Relaxed point defects in Ti3RhN (Cmcm)

Each is one defect in a periodic cell, named by the atoms that it adds and removes. Nearby atoms may have rearranged, and its site needn't be the most stable one. Unless it was free, the lattice is the bulk crystal's, which may come from another functional.

One interstitial S atom (N16Rh16STi48), relaxed in r2SCAN with the lattice free:
81
Lattice="-6.009 0.0014 -8.1843 0 -0.0028 16.3685 12.018 11.048 8.1825" pbc="T T T"
Ti -4.512 1.145 -3.766
Rh -2.597 2.874 -1.917
Ti -1.473 1.334 -0.395
Ti 2.99 6.928 -0.444
N -3.01 0.014 -0.029
N 1.497 5.532 -0.012
Ti 0 4.145 0.4
Ti 4.492 9.653 0.432
Rh 1.497 2.676 1.932
Ti -3.022 0.547 2.024
Ti -0.003 0.492 2.032
Ti 1.497 6.082 2.022
Ti 4.5 6.07 2.043
Rh 2.995 8.236 2.01
Rh -1.489 2.7 2.056
Ti -0.006 4.205 3.614
Ti 3 4.205 3.614
Ti 4.48 9.641 3.624
Ti 7.506 9.597 3.62
N 1.497 5.668 4.019
N 4.505 5.553 4.078
N 5.955 10.973 4.074
Ti -1.557 1.336 4.514
Ti -4.512 1.371 4.548
Ti 6.014 6.914 4.521
Ti 3.008 6.961 4.505
S 1.497 3.167 5.282
Ti 4.531 5.1 6.138
Rh 4.512 8.346 6.14
Rh 7.506 8.339 6.139
Ti 5.991 10.469 6.121
Ti 9.021 10.469 6.121
Ti 1.497 5.239 6.158
Rh -0.418 2.873 6.267
Ti 1.497 1.394 7.696
Ti 6.013 6.926 7.74
Ti -1.542 1.333 7.789
Ti -4.512 1.369 7.753
Ti 3.014 6.948 7.78
N -0.005 0.013 8.155
N 1.497 5.546 8.211
N 4.512 5.558 8.198
Ti -0.026 4.152 8.628
Ti 3.02 4.152 8.628
Ti 4.511 9.652 8.616
Ti 7.506 9.689 8.606
Ti -3.012 0.491 10.216
Ti 0.008 0.545 10.208
Rh -1.526 2.698 10.24
Rh 1.497 2.716 10.213
Ti 1.497 6.047 10.237
Ti 4.503 6.068 10.227
Rh 3.004 8.215 10.208
Rh 6.008 8.235 10.194
Ti 4.523 9.64 11.808
Ti 7.506 9.672 11.802
Ti -0.011 4.133 11.854
Ti 3.005 4.133 11.854
N 1.497 5.528 12.268
N 4.498 5.552 12.263
N 6.017 11.024 12.257
N 8.995 11.024 12.257
Ti -1.458 1.334 12.699
Ti 2.989 6.913 12.706
Ti 5.995 6.96 12.689
Rh 0.09 2.819 14.311
Rh 2.904 2.819 14.311
Ti 1.497 5.014 14.316
Ti 4.472 5.099 14.322
Rh 4.491 8.345 14.324
Rh 7.506 8.346 14.327
Ti 6.017 10.474 14.311
Ti 8.995 10.474 14.311
Ti 5.989 6.947 15.964
N 4.491 5.556 16.382
N 6.021 11.003 16.357
N 8.991 11.003 16.357
Ti 2.994 4.142 16.769
Ti 7.506 9.64 16.792
Rh 5.999 8.214 18.392
N 9.057 10.97 20.443
